Relaxed structures from a DFT study of the reaction O-H* + SiH2(NEt2)2 → O-SiH(NEt2)2* + H2 (first ligand exchange) on α-cristobalite SiO2(101) with 4.9 single silanols per nm²

They can include metastable forms, forms that only their symmetry keeps from distorting, and reference structures, such as a clean host or a free molecule. Many lattices were held, and may come from another functional. Learned potentials proposed many of the starting structures, and made any amorphous part.

A slab (8 C, 38 H, 2 N, 64 O and 33 Si atoms), relaxed in r2SCAN+rVV10 with the first 40 atoms held:
145
Lattice="12.8567 0 0 -2.0524 12.6918 0 0 0 27.5" pbc="T T F"
H 7.08 2.814 6
H 3.353 5.987 6
H -0.375 9.16 6
H 8.755 12.333 6
H 1.73 0.184 6.474
H 10.859 3.357 6.474
H 7.132 6.53 6.474
H 3.405 9.703 6.474
O 5.86 1.102 7.332
O 2.133 4.275 7.332
O 11.262 7.448 7.332
O 7.535 10.621 7.332
Si 6.589 2.542 7.355
Si 2.862 5.715 7.355
Si -0.866 8.888 7.355
Si 8.264 12.061 7.355
Si 2.254 0.294 7.843
O 9.266 0.518 7.774
Si 11.383 3.467 7.843
O 5.539 3.691 7.774
Si 7.656 6.64 7.843
O 1.812 6.864 7.774
Si 3.929 9.813 7.843
O 10.942 10.037 7.774
O 0 2.816 7.898
O 9.129 5.989 7.898
O 5.402 9.162 7.898
O 1.675 12.335 7.898
Si 5.232 0.017 8.345
O 2.383 1.84 8.29
Si 1.505 3.19 8.345
O 11.512 5.013 8.29
Si 10.634 6.363 8.345
O 7.785 8.186 8.29
Si 6.907 9.536 8.345
O 4.058 11.358 8.29
O 7.806 2.577 8.414
O 4.078 5.75 8.414
O 0.351 8.923 8.414
O 9.48 12.096 8.414
Si 10.775 11.238 8.847
Si 9.108 1.72 8.853
O 10.409 2.678 8.864
Si 5.377 4.892 8.855
O 6.68 5.847 8.865
Si 1.649 8.066 8.856
O 2.955 9.017 8.866
O -0.773 12.188 8.868
O 5.273 0.644 9.829
O 1.538 3.829 9.826
O 10.673 7.011 9.82
O 6.913 10.163 9.833
O 10.525 10.661 10.334
O 8.943 1.152 10.355
O 5.184 4.314 10.352
O 1.435 7.505 10.357
O 0.12 2.119 11.227
O 9.204 5.331 11.193
O 1.788 11.637 11.222
Si 4.617 0.368 11.275
Si 0.882 3.55 11.267
Si 9.995 6.744 11.252
O 5.485 8.506 11.285
Si 6.268 9.926 11.292
O 3.584 1.57 11.602
O -0.158 4.736 11.616
O 8.975 7.943 11.598
O 5.262 11.137 11.649
Si 11.056 10.832 11.849
Si 9.422 1.374 11.888
Si 5.663 4.513 11.888
Si 1.917 7.685 11.894
O -0.331 10.184 11.981
O 10.891 0.757 12.149
O 7.146 3.916 12.115
O 3.391 7.066 12.094
O 9.543 2.943 12.26
Si 8.688 4.309 12.348
O 5.766 6.076 12.279
O 2.017 9.236 12.335
Si 1.185 10.628 12.343
O -1.657 12.388 12.265
O 5.765 0.392 12.412
Si 12.448 1.093 12.373
O 2.04 3.566 12.396
O 11.15 6.739 12.387
Si 4.926 7.453 12.391
O 7.449 9.933 12.399
Si 3.362 2.695 12.746
Si -0.389 5.873 12.747
O 8.363 0.615 12.834
O 4.629 3.698 12.832
O 0.882 6.867 12.838
Si 8.759 9.059 12.754
O 10.036 10.054 12.838
Si 5.068 12.276 12.795
O 1.323 11.414 13.743
O -0.148 1.775 13.836
O 8.908 5.035 13.797
O 5.051 8.102 13.877
H 0.781 1.778 14.118
H 9.811 4.987 14.144
O 3.015 1.962 14.163
O -0.739 5.16 14.174
H 8.668 7.384 14.227
H 5.942 8.281 14.204
O 8.467 8.328 14.179
H 3.389 1.077 14.282
H -0.398 4.266 14.308
H -0.38 8.877 14.325
O 4.971 11.634 14.277
H 4.35 10.909 14.397
H 0.938 11.055 14.606
H -1.433 11.37 15.102
C -0.81 8.735 15.319
H 11.027 9.127 15.304
H -0.872 7.658 15.503
H -0.563 12.686 15.867
C -0.903 11.654 16.02
H 4.039 0.095 16.209
N 0.306 10.816 16.159
H 1.019 8.884 16.438
C 0.045 9.383 16.396
H 2.721 10.518 16.873
Si 1.669 11.559 16.972
H 10.171 12.298 17.043
C -1.858 11.602 17.203
H 10.568 10.605 17.33
H -0.431 9.23 17.376
H -1.347 11.877 18.13
H 2.889 1.354 18.173
H 5.378 1.408 18.177
N 1.461 12.081 18.582
C 3.45 0.806 18.942
C 4.815 1.462 19.112
H 1.191 10.118 19.201
H 4.709 2.517 19.382
C 1.23 11.119 19.65
H 2.864 0.897 19.866
H 5.403 0.964 19.885
H 0.237 11.288 20.098
H 3.279 10.947 20.33
C 2.286 11.129 20.748
H 2.306 12.089 21.269
H 2.071 10.354 21.489

A slab (8 C, 38 H, 2 N, 64 O and 33 Si atoms), relaxed in r2SCAN+rVV10 with the first 40 atoms held:
145
Lattice="12.8567 0 0 -2.0524 12.6918 0 0 0 27.5" pbc="T T F"
H 7.08 2.814 6
H 3.353 5.987 6
H -0.375 9.16 6
H 8.755 12.333 6
H 1.73 0.184 6.474
H 10.859 3.357 6.474
H 7.132 6.53 6.474
H 3.405 9.703 6.474
O 5.86 1.102 7.332
O 2.133 4.275 7.332
O 11.262 7.448 7.332
O 7.535 10.621 7.332
Si 6.589 2.542 7.355
Si 2.862 5.715 7.355
Si -0.866 8.888 7.355
Si 8.264 12.061 7.355
Si 2.254 0.294 7.843
O 9.266 0.518 7.774
Si 11.383 3.467 7.843
O 5.539 3.691 7.774
Si 7.656 6.64 7.843
O 1.812 6.864 7.774
Si 3.929 9.813 7.843
O 10.942 10.037 7.774
O 0 2.816 7.898
O 9.129 5.989 7.898
O 5.402 9.162 7.898
O 1.675 12.335 7.898
Si 5.232 0.017 8.345
O 2.383 1.84 8.29
Si 1.505 3.19 8.345
O 11.512 5.013 8.29
Si 10.634 6.363 8.345
O 7.785 8.186 8.29
Si 6.907 9.536 8.345
O 4.058 11.358 8.29
O 7.806 2.577 8.414
O 4.078 5.75 8.414
O 0.351 8.923 8.414
O 9.48 12.096 8.414
Si 9.109 1.721 8.852
O 10.41 2.677 8.866
Si 5.378 4.889 8.851
O 6.679 5.848 8.866
Si 1.651 8.066 8.859
O 2.955 9.021 8.866
Si 10.777 11.237 8.851
O -0.773 12.19 8.868
O 5.228 0.654 9.824
O 1.535 3.847 9.815
O 10.695 7.012 9.815
O 6.894 10.169 9.838
O 5.197 4.272 10.336
O 10.533 10.665 10.34
O 8.942 1.16 10.36
O 1.469 7.508 10.367
O 0.157 2.135 11.241
O 9.213 5.337 11.182
Si 10.004 6.751 11.24
Si 4.608 0.414 11.291
Si 0.884 3.582 11.26
O 5.47 8.532 11.307
Si 6.278 9.935 11.314
O 1.812 11.671 11.33
O 3.573 1.607 11.645
O -0.17 4.757 11.602
O 8.984 7.956 11.555
O 5.29 11.147 11.726
Si 9.456 1.386 11.881
Si 5.693 4.498 11.862
Si 1.941 7.689 11.91
Si 11.08 10.833 11.855
O -0.302 10.199 11.966
O 10.922 0.766 12.125
O 7.172 3.899 12.115
O 3.411 7.061 12.142
O 5.808 6.07 12.184
O 9.576 2.953 12.26
Si 8.711 4.313 12.34
O 2.052 9.24 12.349
O -1.638 12.391 12.265
O 5.825 0.51 12.351
Si 12.478 1.099 12.376
O 2.057 3.651 12.373
O 11.147 6.755 12.387
Si 4.961 7.43 12.387
O 7.472 9.927 12.407
Si 1.197 10.617 12.411
Si -0.39 5.888 12.743
Si 8.787 9.047 12.738
Si 3.354 2.766 12.757
O 4.658 3.724 12.839
O 0.885 6.876 12.837
O 10.061 10.04 12.836
Si 5.073 12.345 12.791
O 8.417 0.622 12.852
O -0.144 1.781 13.84
O 8.936 5.049 13.785
O 5.177 7.978 13.898
O 1.201 11.295 13.87
H 9.844 5.003 14.124
O 8.493 8.259 14.134
H 0.774 1.763 14.156
O 2.947 2.114 14.195
O -0.751 5.166 14.162
H 8.731 7.322 14.158
H 6.087 8.153 14.176
H -0.383 4.286 14.31
O 4.773 11.77 14.272
H 3.468 1.357 14.495
H 1.846 11.078 14.599
H 6.808 2.493 14.743
H 4.991 0.704 15.088
H 1.653 8.773 15.087
H 4.072 9.544 15.109
H 8.425 2.421 15.448
H 6.525 10.166 15.42
Si 3.887 12.35 15.532
C 7.387 2.692 15.652
H 2.802 7.597 15.73
H 7.07 9.716 15.659
H 7.358 12.624 15.736
H 7.342 3.769 15.836
C 2.344 8.572 15.911
C 3.437 9.626 15.99
N 2.92 11.005 16.03
N 6.877 0.454 16.701
C 9.365 0.123 16.812
C 6.82 1.914 16.835
H 1.76 8.503 16.833
H 4.077 9.421 16.862
H 9.606 1.175 16.982
H 5.778 2.219 16.992
H 1.059 10.709 16.957
H 1.674 12.348 17.025
C 1.972 11.295 17.118
H 5.769 11.388 17.28
H 8.084 12.213 17.301
C 5.934 12.469 17.366
H 7.356 2.178 17.755
H 7.954 0.005 18.442
C 2.516 11.046 18.517
H 2.765 9.993 18.669
H 3.416 11.641 18.693
H 1.769 11.32 19.266

A slab (8 C, 38 H, 2 N, 64 O and 33 Si atoms), relaxed in r2SCAN+rVV10 with the first 40 atoms held:
145
Lattice="12.8567 0 0 -2.0524 12.6918 0 0 0 27.5" pbc="T T F"
H 7.08 2.814 6
H 3.353 5.987 6
H -0.375 9.16 6
H 8.755 12.333 6
H 1.73 0.184 6.474
H 10.859 3.357 6.474
H 7.132 6.53 6.474
H 3.405 9.703 6.474
O 5.86 1.102 7.332
O 2.133 4.275 7.332
O 11.262 7.448 7.332
O 7.535 10.621 7.332
Si 6.589 2.542 7.355
Si 2.862 5.715 7.355
Si -0.866 8.888 7.355
Si 8.264 12.061 7.355
Si 2.254 0.295 7.843
O 9.267 0.518 7.773
Si 11.383 3.467 7.843
O 5.539 3.691 7.773
Si 7.656 6.64 7.843
O 1.812 6.864 7.773
Si 3.929 9.813 7.843
O 10.941 10.037 7.773
O 0 2.816 7.898
O 9.129 5.989 7.898
O 5.402 9.162 7.898
O 1.675 12.335 7.898
Si 5.232 0.017 8.345
O 2.383 1.84 8.29
Si 1.505 3.19 8.345
O 11.512 5.013 8.29
Si 10.634 6.363 8.345
O 7.785 8.186 8.29
Si 6.907 9.536 8.345
O 4.058 11.358 8.29
O 7.806 2.577 8.414
O 4.078 5.75 8.414
O 0.351 8.923 8.414
O 9.481 12.096 8.414
Si 10.775 11.239 8.849
Si 9.107 1.72 8.852
O 10.409 2.677 8.864
Si 5.377 4.89 8.854
O 6.68 5.847 8.866
Si 1.651 8.067 8.855
O 2.956 9.019 8.867
O -0.772 12.187 8.868
O 5.27 0.637 9.833
O 1.546 3.829 9.824
O 10.67 7.007 9.822
O 6.91 10.166 9.832
O 5.181 4.306 10.35
O 10.52 10.67 10.338
O 8.932 1.155 10.355
O 1.45 7.511 10.361
O 0.128 2.111 11.213
O 9.192 5.332 11.202
Si 4.62 0.375 11.283
Si 0.882 3.545 11.259
Si 9.989 6.741 11.254
O 5.479 8.513 11.285
Si 6.266 9.932 11.292
O 1.785 11.648 11.258
O 3.591 1.584 11.599
O -0.167 4.728 11.591
O 8.975 7.945 11.6
O 5.261 11.143 11.649
Si 9.417 1.375 11.886
Si 5.657 4.51 11.886
Si 1.917 7.689 11.902
Si 11.051 10.84 11.855
O -0.336 10.195 11.977
O 10.889 0.761 12.131
O 7.136 3.909 12.122
O 3.392 7.081 12.13
O 9.536 2.943 12.263
O 5.766 6.076 12.262
O -1.664 12.394 12.281
O 5.77 0.402 12.417
Si 12.442 1.101 12.368
O 2.034 3.571 12.396
Si 8.678 4.306 12.355
O 11.148 6.732 12.387
Si 4.937 7.456 12.394
O 1.998 9.237 12.361
O 7.449 9.936 12.397
Si 1.174 10.634 12.368
Si 3.357 2.701 12.748
Si -0.395 5.853 12.731
O 8.368 0.611 12.84
O 4.616 3.714 12.84
O 0.879 6.846 12.825
Si 8.756 9.06 12.756
O 10.037 10.05 12.843
Si 5.068 12.277 12.802
O -0.173 1.812 13.819
O 8.896 5.029 13.806
O 1.285 11.409 13.783
O 5.101 8.089 13.882
H 0.741 1.786 14.142
H 3.346 1.051 14.247
O 3.014 1.956 14.159
H 9.794 4.96 14.162
O -0.739 5.128 14.151
H 8.673 7.389 14.241
H 5.998 8.28 14.187
O 8.453 8.328 14.178
H -0.407 4.229 14.275
O 4.97 11.634 14.28
H 4.31 10.948 14.434
H -0.832 9.376 14.495
H 1.016 10.913 14.622
H 0.525 8.301 14.764
H -0.881 12.166 15.131
C -0.212 8.925 15.28
H 3.001 9.504 15.293
H 1.502 6.112 15.407
H 10.765 10.947 15.542
H 11.33 7.248 15.563
H 2.851 4.998 15.686
H 3.653 7.334 15.772
N 0.533 9.985 15.989
C -1.346 11.628 15.962
C 2.228 5.771 16.148
C -1.084 8.047 16.164
Si 2.15 9.551 16.508
C 3.099 6.929 16.623
H 10.954 8.611 16.618
H -1.878 12.353 16.584
C -0.302 10.895 16.792
H 1.678 5.304 16.97
H -0.496 7.58 16.959
N 2.35 8.025 17.237
H 3.855 6.558 17.328
H 0.369 11.62 17.262
H 2.519 10.675 17.408
H -0.8 10.351 17.609
H 1.246 6.838 18.581
C 1.809 7.781 18.57
H 1.073 8.566 18.792
H 3.597 6.969 19.508
C 2.865 7.764 19.669
H 3.401 8.716 19.7
H 2.401 7.595 20.645

A slab (8 C, 38 H, 2 N, 64 O and 33 Si atoms), relaxed in r2SCAN+rVV10 with the first 40 atoms held:
145
Lattice="12.8567 0 0 -2.0524 12.6918 0 0 0 27.5" pbc="T T F"
H 7.08 2.814 6
H 3.353 5.987 6
H -0.375 9.16 6
H 8.755 12.333 6
H 1.73 0.184 6.474
H 10.859 3.357 6.474
H 7.132 6.53 6.474
H 3.405 9.703 6.474
O 5.86 1.102 7.332
O 2.133 4.275 7.332
O 11.262 7.448 7.332
O 7.535 10.621 7.332
Si 6.589 2.542 7.355
Si 2.862 5.715 7.355
Si -0.866 8.888 7.355
Si 8.264 12.061 7.355
Si 2.254 0.295 7.843
O 9.267 0.518 7.773
Si 11.383 3.467 7.843
O 5.539 3.691 7.773
Si 7.656 6.64 7.843
O 1.812 6.864 7.773
Si 3.929 9.813 7.843
O 10.941 10.037 7.773
O 0 2.816 7.898
O 9.129 5.989 7.898
O 5.402 9.162 7.898
O 1.675 12.335 7.898
Si 5.232 0.017 8.345
O 2.383 1.84 8.29
Si 1.505 3.19 8.345
O 11.512 5.013 8.29
Si 10.634 6.363 8.345
O 7.785 8.186 8.29
Si 6.907 9.536 8.345
O 4.058 11.358 8.29
O 7.806 2.577 8.414
O 4.078 5.75 8.414
O 0.351 8.923 8.414
O 9.481 12.096 8.414
Si 9.106 1.72 8.854
O 10.408 2.676 8.865
Si 5.378 4.892 8.854
O 6.68 5.848 8.865
Si 1.65 8.065 8.856
O 2.953 9.021 8.866
Si 10.781 11.239 8.852
O -0.774 12.195 8.865
O 5.248 0.652 9.827
O 1.526 3.843 9.818
O 10.653 7.003 9.824
O 6.91 10.174 9.826
O 10.592 10.664 10.35
O 8.92 1.151 10.356
O 5.182 4.316 10.352
O 1.454 7.496 10.358
O 0.034 2.194 11.209
Si 0.83 3.606 11.249
O 9.149 5.371 11.234
O 5.414 8.535 11.242
O 1.71 11.701 11.249
Si 4.558 0.421 11.262
Si 9.957 6.777 11.256
Si 6.22 9.941 11.262
O 3.545 1.639 11.575
O -0.183 4.82 11.573
O 8.954 8.002 11.569
O 5.221 11.168 11.589
Si 9.37 1.383 11.898
Si 5.632 4.54 11.894
Si 1.901 7.711 11.902
Si 11.035 10.896 11.892
O 10.841 0.785 12.178
O 7.103 3.937 12.165
O 3.37 7.104 12.172
O -0.354 10.29 12.178
O -1.699 12.469 12.239
O 9.482 2.953 12.257
O 5.745 6.109 12.255
O 2.015 9.279 12.274
O 5.709 0.444 12.401
Si 12.395 1.162 12.367
O 1.982 3.616 12.386
Si 8.65 4.33 12.381
O 11.106 6.784 12.397
Si 4.919 7.49 12.389
O 7.373 9.947 12.395
Si 1.197 10.663 12.394
Si 3.306 2.751 12.731
Si -0.425 5.92 12.742
Si 8.709 9.104 12.737
Si 4.99 12.284 12.744
O 8.304 0.6 12.832
O 4.572 3.753 12.833
O 0.837 6.928 12.84
O 9.963 10.122 12.822
O -0.187 1.873 13.811
O 8.889 5.025 13.839
O 5.164 8.167 13.851
O 1.442 11.353 13.855
H 0.73 1.829 14.126
O 2.947 2.006 14.138
O -0.766 5.163 14.144
O 8.391 8.337 14.14
H 9.789 4.953 14.19
H 8.733 7.44 14.247
H 6.072 8.131 14.185
H 2.351 11.303 14.187
O 4.645 11.566 14.165
H 3.314 1.124 14.281
H -0.429 4.264 14.258
H 5.111 10.749 14.378
H 11.158 8.565 14.616
H -1.222 11.333 14.807
H 10.246 1.435 14.883
H 7.923 11.117 14.888
H -0.264 9.323 15.307
H 8.829 2.382 15.381
C -1.14 8.711 15.544
H 10.533 12.529 15.482
C 9.672 1.784 15.745
C -1.716 11.653 15.736
H 8.474 0.023 15.927
H -0.777 7.738 15.889
N 10.235 10.62 16.222
Si 8.551 10.918 16.23
H 10.328 2.43 16.334
H 1.979 0.222 16.361
C 9.174 0.589 16.553
C 10.846 9.357 16.617
C -0.648 12.063 16.742
H 10.037 8.672 16.889
H 7.959 9.703 16.863
H 0.06 11.252 16.935
N 8.186 12.396 17.024
H 8.592 0.934 17.419
H -1.405 9.495 17.526
H -1.1 12.356 17.694
H 12.137 1.45 17.971
C 8.626 12.595 18.398
H 10.588 2.07 18.56
H 9.355 11.808 18.628
C 11.315 1.261 18.667
H 7.782 12.453 19.094
H 11.705 1.302 19.688

A slab (8 C, 38 H, 2 N, 64 O and 33 Si atoms), relaxed in r2SCAN+rVV10 with the first 40 atoms held:
145
Lattice="12.8567 0 0 -2.0524 12.6918 0 0 0 27.5" pbc="T T F"
H 7.08 2.814 6
H 3.353 5.987 6
H -0.375 9.16 6
H 8.755 12.333 6
H 1.73 0.184 6.474
H 10.859 3.357 6.474
H 7.132 6.53 6.474
H 3.405 9.703 6.474
O 5.86 1.102 7.332
O 2.133 4.275 7.332
O 11.262 7.448 7.332
O 7.535 10.621 7.332
Si 6.589 2.542 7.355
Si 2.862 5.715 7.355
Si -0.866 8.888 7.355
Si 8.264 12.061 7.355
Si 2.254 0.295 7.843
O 9.267 0.518 7.773
Si 11.383 3.467 7.843
O 5.539 3.691 7.773
Si 7.656 6.64 7.843
O 1.812 6.864 7.773
Si 3.929 9.813 7.843
O 10.941 10.037 7.773
O 0 2.816 7.898
O 9.129 5.989 7.898
O 5.402 9.162 7.898
O 1.675 12.335 7.898
Si 5.232 0.017 8.345
O 2.383 1.84 8.29
Si 1.505 3.19 8.345
O 11.512 5.013 8.29
Si 10.634 6.363 8.345
O 7.785 8.186 8.29
Si 6.907 9.536 8.345
O 4.058 11.358 8.29
O 7.806 2.577 8.414
O 4.078 5.75 8.414
O 0.351 8.923 8.414
O 9.481 12.096 8.414
Si 9.105 1.719 8.854
O 10.408 2.675 8.865
Si 5.378 4.892 8.855
O 6.68 5.848 8.865
Si 1.651 8.065 8.855
O 2.953 9.021 8.866
Si 10.782 11.239 8.852
O -0.774 12.196 8.864
O 5.248 0.657 9.824
O 1.525 3.842 9.819
O 10.641 7.002 9.827
O 6.917 10.176 9.823
O 8.91 1.148 10.353
O 5.186 4.319 10.355
O 1.454 7.491 10.355
O 10.6 10.666 10.351
O 0.033 2.192 11.21
Si 0.83 3.604 11.25
O 9.161 5.357 11.249
O 5.425 8.527 11.232
O 1.714 11.702 11.242
Si 4.56 0.423 11.259
Si 9.955 6.771 11.265
Si 6.223 9.938 11.255
O 3.546 1.64 11.575
O -0.182 4.819 11.573
O 8.945 7.987 11.595
O 5.212 11.158 11.571
Si 9.364 1.367 11.894
Si 5.635 4.539 11.898
Si 1.906 7.709 11.897
Si 11.043 10.899 11.893
O 10.839 0.771 12.157
O 7.104 3.935 12.174
O 3.376 7.104 12.163
O -0.345 10.297 12.184
O -1.697 12.471 12.247
O 9.475 2.933 12.27
O 5.749 6.108 12.265
O 2.021 9.278 12.262
O 5.714 0.445 12.394
Si 12.387 1.16 12.364
O 1.981 3.614 12.387
Si 8.653 4.317 12.394
O 11.113 6.787 12.398
Si 4.924 7.49 12.384
O 7.373 9.953 12.391
Si 1.209 10.665 12.391
Si 3.306 2.75 12.733
Si -0.42 5.922 12.741
Si 8.707 9.112 12.744
Si 4.985 12.267 12.734
O 8.306 0.574 12.828
O 4.57 3.754 12.834
O 0.845 6.927 12.838
O 9.97 10.118 12.814
O -0.215 1.876 13.811
O 5.165 8.185 13.839
O 1.475 11.351 13.848
O 8.897 5.001 13.855
H 0.701 1.835 14.131
O 2.946 2.006 14.14
O -0.763 5.165 14.144
O 4.624 11.526 14.14
H 9.809 4.966 14.182
H 6.07 8.145 14.182
O 8.379 8.384 14.166
H 2.391 11.309 14.165
H 3.319 1.128 14.288
H -0.426 4.267 14.257
H 8.755 7.508 14.316
H 5.041 10.675 14.319
H 11.133 8.678 14.604
H 8.152 11.388 14.745
H -0.971 11.391 14.835
H 10.15 1.08 14.878
H -0.244 9.257 15.366
H 8.025 2.145 15.497
C -1.193 8.747 15.556
H -1.914 12.687 15.563
H 7.953 0.413 15.848
C -1.428 11.729 15.777
C 9.946 1.247 15.942
H -0.956 7.735 15.899
C 8.436 1.351 16.132
Si 8.742 11.287 16.116
H 10.427 2.203 16.199
N 10.387 10.808 16.213
H 2.413 0.037 16.464
C 10.827 9.475 16.605
N 10.596 0.191 16.712
H 9.934 8.885 16.831
C -0.324 11.947 16.805
H 8.007 10.225 16.857
H 0.269 11.043 16.965
H 8.168 1.569 17.168
H -1.451 9.527 17.541
H 11.956 1.373 17.79
H -0.741 12.256 17.767
C 11.201 0.589 17.975
H 9.699 12.417 18.366
H 9.737 2.013 18.728
C 10.223 1.083 19.033
H 9.446 0.337 19.219
H 10.748 1.279 19.973

A slab (8 C, 38 H, 2 N, 64 O and 33 Si atoms), relaxed in r2SCAN+rVV10 with the first 40 atoms held:
145
Lattice="12.8567 0 0 -2.0524 12.6918 0 0 0 27.5" pbc="T T F"
H 7.08 2.814 6
H 3.353 5.987 6
H -0.375 9.16 6
H 8.755 12.333 6
H 1.73 0.184 6.474
H 10.859 3.357 6.474
H 7.132 6.53 6.474
H 3.405 9.703 6.474
O 5.86 1.102 7.332
O 2.133 4.275 7.332
O 11.262 7.448 7.332
O 7.535 10.621 7.332
Si 6.589 2.542 7.355
Si 2.862 5.715 7.355
Si -0.866 8.888 7.355
Si 8.264 12.061 7.355
Si 2.254 0.294 7.843
O 9.266 0.518 7.774
Si 11.383 3.467 7.843
O 5.539 3.691 7.774
Si 7.656 6.64 7.843
O 1.812 6.864 7.774
Si 3.929 9.813 7.843
O 10.942 10.037 7.774
O 0 2.816 7.898
O 9.129 5.989 7.898
O 5.402 9.162 7.898
O 1.675 12.335 7.898
Si 5.232 0.017 8.345
O 2.383 1.84 8.29
Si 1.505 3.19 8.345
O 11.512 5.013 8.29
Si 10.634 6.363 8.345
O 7.785 8.186 8.29
Si 6.907 9.536 8.345
O 4.058 11.358 8.29
O 7.806 2.577 8.414
O 4.078 5.75 8.414
O 0.351 8.923 8.414
O 9.48 12.096 8.414
Si 10.775 11.239 8.849
Si 9.107 1.72 8.853
O 10.409 2.676 8.865
Si 5.377 4.891 8.855
O 6.68 5.847 8.867
Si 1.65 8.067 8.856
O 2.956 9.018 8.868
O -0.773 12.188 8.869
O 5.272 0.637 9.833
O 1.547 3.83 9.824
O 10.671 7.007 9.823
O 6.913 10.165 9.833
O 10.521 10.668 10.338
O 8.931 1.155 10.356
O 5.181 4.308 10.351
O 1.444 7.511 10.362
O 0.127 2.114 11.215
O 9.2 5.33 11.206
Si 4.622 0.373 11.282
Si 0.884 3.546 11.261
Si 9.993 6.742 11.256
O 5.484 8.51 11.288
Si 6.269 9.93 11.294
O 1.788 11.645 11.255
O 3.59 1.58 11.598
O -0.163 4.731 11.595
O 8.976 7.943 11.602
O 5.263 11.14 11.65
Si 9.417 1.371 11.887
Si 5.659 4.51 11.887
Si 1.918 7.688 11.901
Si 11.054 10.84 11.854
O -0.333 10.193 11.978
O 10.89 0.757 12.129
O 7.139 3.909 12.12
O 3.393 7.075 12.116
O 9.538 2.939 12.266
O 5.766 6.074 12.268
O -1.66 12.394 12.276
O 5.771 0.4 12.416
Si 12.443 1.099 12.366
O 2.037 3.57 12.397
Si 8.682 4.303 12.357
O 11.154 6.738 12.387
Si 4.934 7.454 12.393
O 2.003 9.235 12.361
O 7.451 9.934 12.399
Si 1.177 10.633 12.367
Si 3.359 2.698 12.747
Si -0.391 5.858 12.733
O 8.37 0.606 12.841
O 4.621 3.707 12.839
O 0.886 6.846 12.832
Si 8.76 9.06 12.758
O 10.04 10.051 12.843
Si 5.068 12.275 12.803
O -0.173 1.806 13.82
O 8.897 5.023 13.809
O 1.288 11.409 13.781
O 5.078 8.086 13.882
H 0.742 1.78 14.14
H 3.347 1.047 14.244
O 3.016 1.953 14.158
H 9.795 4.955 14.165
O -0.743 5.133 14.153
H 8.676 7.389 14.242
H 5.968 8.288 14.199
O 8.467 8.331 14.183
H -0.401 4.239 14.284
O 4.966 11.631 14.281
H 4.3 10.952 14.433
H -0.811 9.341 14.482
H 1.011 10.915 14.62
H 0.539 8.276 14.818
H -0.918 12.155 15.109
C -0.209 8.918 15.296
H 2.984 9.514 15.307
H 10.749 10.921 15.527
H 11.36 7.228 15.625
H 3.407 7.281 15.673
H 2.605 4.955 15.838
H 1.212 6.047 15.754
C -1.376 11.618 15.944
N 0.523 10 15.987
C -1.101 8.074 16.193
C 2.066 5.747 16.367
Si 2.138 9.573 16.526
C 2.997 6.926 16.623
H 10.904 8.644 16.574
H -1.921 12.34 16.557
C -0.322 10.909 16.781
H -0.539 7.673 17.042
H 3.86 6.591 17.215
H 0.342 11.648 17.239
H 1.683 5.316 17.297
N 2.356 8.064 17.282
H 2.502 10.701 17.421
H -0.81 10.369 17.605
H 1.084 7.065 18.647
C 1.857 7.849 18.636
H 1.35 8.769 18.955
H 3.41 6.54 19.421
C 2.944 7.502 19.646
H 3.726 8.266 19.646
H 2.52 7.437 20.651

A slab (16 H, 64 O and 32 Si atoms), relaxed in r2SCAN+rVV10 with the first 40 atoms held:
112
Lattice="12.8567 0 0 -2.0524 12.6918 0 0 0 27.5" pbc="T T F"
H 7.08 2.814 6
H 3.353 5.987 6
H -0.375 9.16 6
H 8.755 12.333 6
H 1.73 0.184 6.474
H 10.859 3.357 6.474
H 7.132 6.53 6.474
H 3.405 9.703 6.474
O 5.86 1.102 7.332
O 2.133 4.275 7.332
O 11.262 7.448 7.332
O 7.535 10.621 7.332
Si 6.589 2.542 7.355
Si 2.862 5.715 7.355
Si -0.866 8.888 7.355
Si 8.264 12.061 7.355
Si 2.254 0.294 7.843
O 9.266 0.518 7.774
Si 11.383 3.467 7.843
O 5.539 3.691 7.774
Si 7.656 6.64 7.843
O 1.812 6.864 7.774
Si 3.929 9.813 7.843
O 10.942 10.037 7.774
O 0 2.816 7.898
O 9.129 5.989 7.898
O 5.402 9.162 7.898
O 1.675 12.335 7.898
Si 5.232 0.017 8.345
O 2.383 1.84 8.29
Si 1.505 3.19 8.345
O 11.512 5.013 8.29
Si 10.634 6.363 8.345
O 7.785 8.186 8.29
Si 6.907 9.536 8.345
O 4.058 11.358 8.29
O 7.806 2.577 8.414
O 4.078 5.75 8.414
O 0.351 8.923 8.414
O 9.48 12.096 8.414
Si 9.105 1.719 8.855
O 10.408 2.674 8.866
Si 5.378 4.893 8.855
O 6.681 5.848 8.866
Si 1.651 8.065 8.854
O 2.954 9.021 8.866
Si 10.78 11.238 8.855
O -0.774 12.194 8.866
O 5.25 0.657 9.825
O 1.523 3.832 9.824
O 10.652 7.004 9.824
O 6.928 10.177 9.823
O 8.909 1.151 10.356
O 5.183 4.325 10.356
O 1.455 7.494 10.354
O 10.586 10.668 10.355
O 0.052 2.171 11.233
O 9.18 5.343 11.232
O 5.448 8.519 11.228
O 1.718 11.696 11.236
Si 4.565 0.418 11.261
Si 0.839 3.589 11.26
Si 9.967 6.76 11.259
Si 6.239 9.934 11.257
O 3.554 1.634 11.587
O -0.179 4.8 11.585
O 8.948 7.971 11.585
O 5.224 11.148 11.579
Si 9.367 1.361 11.897
Si 5.641 4.54 11.897
Si 1.912 7.71 11.895
Si 11.042 10.88 11.897
O 10.841 0.761 12.153
O 7.113 3.937 12.157
O 3.385 7.107 12.157
O -0.342 10.277 12.16
O 9.479 2.927 12.279
O 5.755 6.107 12.274
O 2.026 9.276 12.27
O -1.701 12.446 12.275
O 5.722 0.434 12.394
Si 12.389 1.141 12.382
O 1.994 3.612 12.394
Si 8.661 4.314 12.383
O 11.121 6.781 12.393
Si 4.932 7.491 12.38
O 7.392 9.951 12.393
Si 1.205 10.661 12.384
Si 3.318 2.748 12.743
Si -0.412 5.916 12.74
Si 8.716 9.086 12.74
Si 4.992 12.258 12.74
O 8.312 0.566 12.834
O 4.583 3.751 12.836
O 0.855 6.918 12.833
O 9.983 10.088 12.832
O -0.231 1.841 13.836
O 8.902 5.019 13.835
O 5.171 8.196 13.832
O 1.448 11.359 13.839
O 4.645 11.515 14.148
H 0.676 1.792 14.173
O 2.966 2.017 14.155
H 9.809 4.972 14.17
O -0.762 5.184 14.153
H 6.078 8.147 14.17
O 8.369 8.351 14.152
H 2.354 11.307 14.177
H 3.344 1.143 14.312
H -0.395 4.304 14.303
H 8.724 7.463 14.288
H 4.992 10.624 14.279
